Relaxed structures: P63/mmc Mg(10-11) on I41/amd Sn(100)

4 cells of Mg(10-11) on 4 of Sn(100), with [1-210] along [001]; the film is strained by +1.4% and −1.1% in the plane and −0.1% along its normal. The learned potential PET-MAD placed the film on the substrate, for up to three pairs of terminations. DFT then relaxed up to 6 Å on each side of the interface, with the rest of the substrate held and the rest of the film rigid, and the same atoms of each slab alone.

The interface (Mg40Sn32), relaxed in r2SCAN+rVV10:
72
Lattice="6.3705 0 0 0 11.6729 0 0 0 34.56" pbc="T T F"
Sn 2.746 0.004 6.911
Sn 5.931 0.004 6.911
Sn 2.747 2.922 6.872
Sn 5.932 2.922 6.872
Sn 2.746 5.84 6.911
Sn 5.931 5.84 6.911
Sn 2.747 8.759 6.872
Sn 5.932 8.759 6.872
Sn 1.422 2.917 9.612
Sn 4.608 2.917 9.612
Sn 0.949 5.835 9.63
Sn 4.134 5.835 9.63
Sn 1.422 8.753 9.612
Sn 4.608 8.753 9.612
Sn 0.949 11.671 9.63
Sn 4.134 11.671 9.63
Sn 2.451 2.934 12.516
Sn 5.636 2.934 12.517
Sn 0.001 5.84 12.512
Sn 3.186 5.84 12.512
Sn 2.987 11.665 12.52
Sn 6.172 11.665 12.52
Sn 2.399 8.734 12.603
Sn 5.584 8.734 12.603
Sn 3.017 0.052 15.54
Sn 6.202 0.052 15.54
Sn 2.244 2.963 15.52
Sn 5.429 2.963 15.52
Sn 0.465 5.828 15.522
Sn 3.65 5.828 15.522
Sn 2.415 8.688 15.683
Sn 5.601 8.688 15.683
Mg 1.234 10.534 17.868
Mg 4.42 10.534 17.868
Mg 2.391 4.692 17.953
Mg 5.577 4.692 17.953
Mg 2.777 1.612 18.219
Mg 5.962 1.612 18.219
Mg 0.939 7.44 18.159
Mg 4.124 7.44 18.159
Mg 1.034 3.395 20.324
Mg 4.219 3.395 20.324
Mg 2.692 9.241 20.278
Mg 5.878 9.241 20.278
Mg 1.118 0.288 20.655
Mg 4.303 0.288 20.655
Mg 2.651 6.142 20.665
Mg 5.836 6.142 20.665
Mg 2.674 2.131 22.701
Mg 5.86 2.131 22.701
Mg 1.082 7.967 22.701
Mg 4.267 7.967 22.701
Mg 1.082 4.842 23.103
Mg 4.267 4.842 23.103
Mg 2.674 10.679 23.103
Mg 5.86 10.679 23.103
Mg 1.083 0.85 25.099
Mg 4.268 0.85 25.099
Mg 2.675 6.686 25.099
Mg 5.861 6.686 25.099
Mg 2.678 3.56 25.535
Mg 5.864 3.56 25.535
Mg 1.086 9.396 25.535
Mg 4.271 9.396 25.535
Mg 1.086 5.412 27.553
Mg 4.271 5.412 27.553
Mg 2.678 11.248 27.553
Mg 5.863 11.248 27.553
Mg 1.086 2.254 27.917
Mg 4.271 2.254 27.917
Mg 2.678 8.09 27.917
Mg 5.863 8.09 27.917

The strained slab of P63/mmc Mg(10-11) alone (Mg40), relaxed in r2SCAN+rVV10:
40
Lattice="6.3705 0 0 0 11.6729 0 0 0 23.04" pbc="T T F"
Mg 2.749 4.658 6.506
Mg 5.934 4.658 6.506
Mg 1.156 10.494 6.506
Mg 4.341 10.494 6.506
Mg 2.745 1.5 6.867
Mg 5.93 1.5 6.867
Mg 1.152 7.336 6.867
Mg 4.338 7.336 6.867
Mg 1.155 3.35 8.887
Mg 4.34 3.35 8.887
Mg 2.747 9.186 8.887
Mg 5.933 9.186 8.887
Mg 1.152 0.224 9.322
Mg 4.338 0.224 9.322
Mg 2.745 6.06 9.322
Mg 5.93 6.06 9.322
Mg 2.744 2.064 11.318
Mg 5.929 2.064 11.318
Mg 1.151 7.901 11.318
Mg 4.337 7.901 11.318
Mg 1.151 4.776 11.72
Mg 4.337 4.776 11.72
Mg 2.744 10.612 11.72
Mg 5.929 10.612 11.72
Mg 1.153 0.783 13.716
Mg 4.338 0.783 13.716
Mg 2.745 6.62 13.716
Mg 5.93 6.62 13.716
Mg 2.748 3.493 14.152
Mg 5.933 3.493 14.152
Mg 1.155 9.33 14.152
Mg 4.341 9.33 14.152
Mg 1.155 5.345 16.17
Mg 4.341 5.345 16.17
Mg 2.748 11.182 16.17
Mg 5.933 11.182 16.17
Mg 1.155 2.187 16.534
Mg 4.341 2.187 16.534
Mg 2.748 8.024 16.534
Mg 5.933 8.024 16.534
